Relaxed structures: InAs/In0.125Al0.6875Ga0.1875As0.4375Sb0.5625 on InP(001)

Each layer is strained to the substrate's lattice, and an alloy is one quasirandom cell.

Bulk In0.125Al0.6875Ga0.1875As0.4375Sb0.5625, strained in its (001) plane (11 Al, 7 As, 3 Ga, 2 In and 9 Sb atoms), relaxed in r2SCAN+rVV10:
32
Lattice="8.3226 0 0 0 8.3226 0 0 0 12.1451" pbc="T T T"
Ga 4.272 0.002 0.698
Al 4.275 4.16 0.701
Al 8.191 4.248 0.803
In 8.204 8.233 0.777
Sb 2.106 4.2 2.213
As 6.195 4.185 2.246
Sb 2.189 8.283 2.308
As 6.11 8.302 2.32
Al 6.203 2.093 3.588
Al 6.128 6.231 3.697
Al 2.09 2.119 3.8
Ga 2.213 6.197 3.897
Sb 4.224 2.107 5.303
Sb 8.236 2.113 5.262
As 4.237 6.206 5.292
Sb 8.284 6.222 5.274
Ga 4.21 8.214 6.72
Al 8.298 0.014 6.828
Al 4.291 4.273 6.817
Al 8.175 4.161 6.931
Sb 2.136 0.045 8.318
Sb 2.12 4.111 8.295
As 6.18 4.206 8.398
Sb 6.207 8.288 8.401
Al 6.119 2.188 9.827
Al 6.209 6.141 9.94
Al 2.252 2.095 9.96
In 2.093 6.223 10.061
Sb 8.302 2.173 11.321
As 4.238 2.098 11.43
As 8.167 6.122 11.406
As 4.3 6.229 11.493

A superlattice of the two layers (16 Al, 34 As, 5 Ga, 27 In and 14 Sb atoms), relaxed in r2SCAN:
96
Lattice="8.3226 0 0 0 8.3226 0 0 0 37.1421" pbc="T T T"
In 4.183 8.244 0.744
In 4.182 4.243 0.783
In 8.305 4.181 0.809
In 8.304 8.31 0.821
As 2.09 4.182 2.348
As 2.103 8.304 2.338
As 6.236 4.182 2.388
As 6.221 8.304 2.38
In 2.102 2.08 3.909
In 6.225 2.079 3.936
In 2.077 6.246 3.949
In 6.244 6.245 3.977
As 0.009 2.08 5.486
As 4.156 2.082 5.523
As 0.006 6.244 5.533
As 4.153 6.242 5.533
In 0.001 0.013 7.088
In 4.16 0.002 7.103
In 0.001 4.149 7.089
In 4.16 4.16 7.105
As 2.075 0.002 8.668
As 6.248 0.002 8.671
As 2.076 4.159 8.673
As 6.247 4.159 8.677
In 2.074 2.077 10.244
In 2.075 6.245 10.243
In 6.247 2.077 10.256
In 6.247 6.245 10.254
As 0.006 2.078 11.834
As 4.153 2.066 11.813
As 0.007 6.244 11.835
As 4.154 6.253 11.82
In 0.016 0.001 13.416
In 4.144 0.004 13.414
In 0.012 4.16 13.411
In 4.147 4.154 13.369
As 6.22 4.15 14.937
As 2.08 0.007 15.027
As 6.241 0.007 14.965
As 2.1 4.152 14.985
In 6.233 2.089 16.533
In 6.213 6.231 16.501
In 2.095 2.098 16.605
In 2.108 6.223 16.577
As 8.291 2.17 18.14
As 8.287 6.138 18.071
As 4.199 2.074 18.186
As 4.198 6.249 18.17
Al 4.261 4.168 19.514
Al 8.211 4.187 19.536
Ga 4.223 8.316 19.551
In 8.245 8.283 19.566
Sb 2.091 4.185 21.015
As 6.22 4.19 21.004
As 6.127 8.291 21.091
Sb 2.173 8.295 21.17
Al 6.205 2.093 22.353
Al 6.148 6.225 22.474
Al 2.089 2.136 22.633
Ga 2.192 6.18 22.7
Sb 4.243 2.109 24.094
Sb 8.219 2.116 24.056
As 4.242 6.2 24.063
Sb 8.275 6.217 24.083
Ga 4.217 8.207 25.501
Al 8.296 0.017 25.618
Al 4.297 4.276 25.601
Al 8.167 4.156 25.727
Sb 2.139 0.045 27.098
Sb 2.121 4.11 27.074
As 6.177 4.207 27.186
Sb 6.208 8.286 27.189
Al 6.12 2.191 28.606
Al 2.254 2.096 28.738
Al 6.209 6.138 28.723
In 2.09 6.221 28.842
Sb 8.301 2.178 30.099
As 4.241 2.104 30.201
As 8.163 6.121 30.188
As 4.302 6.225 30.269
Ga 4.282 0.007 31.602
Al 4.276 4.159 31.626
Al 8.187 4.249 31.732
In 8.183 8.237 31.695
Sb 2.106 4.208 33.135
As 6.192 4.182 33.179
Sb 2.193 8.287 33.179
As 6.098 8.308 33.253
Al 6.202 2.098 34.538
Al 6.113 6.23 34.63
Al 2.081 2.1 34.683
Ga 2.237 6.232 34.792
Sb 8.305 6.252 36.13
Sb 4.185 2.103 36.203
Sb 8.265 2.078 36.163
As 4.224 6.225 36.213
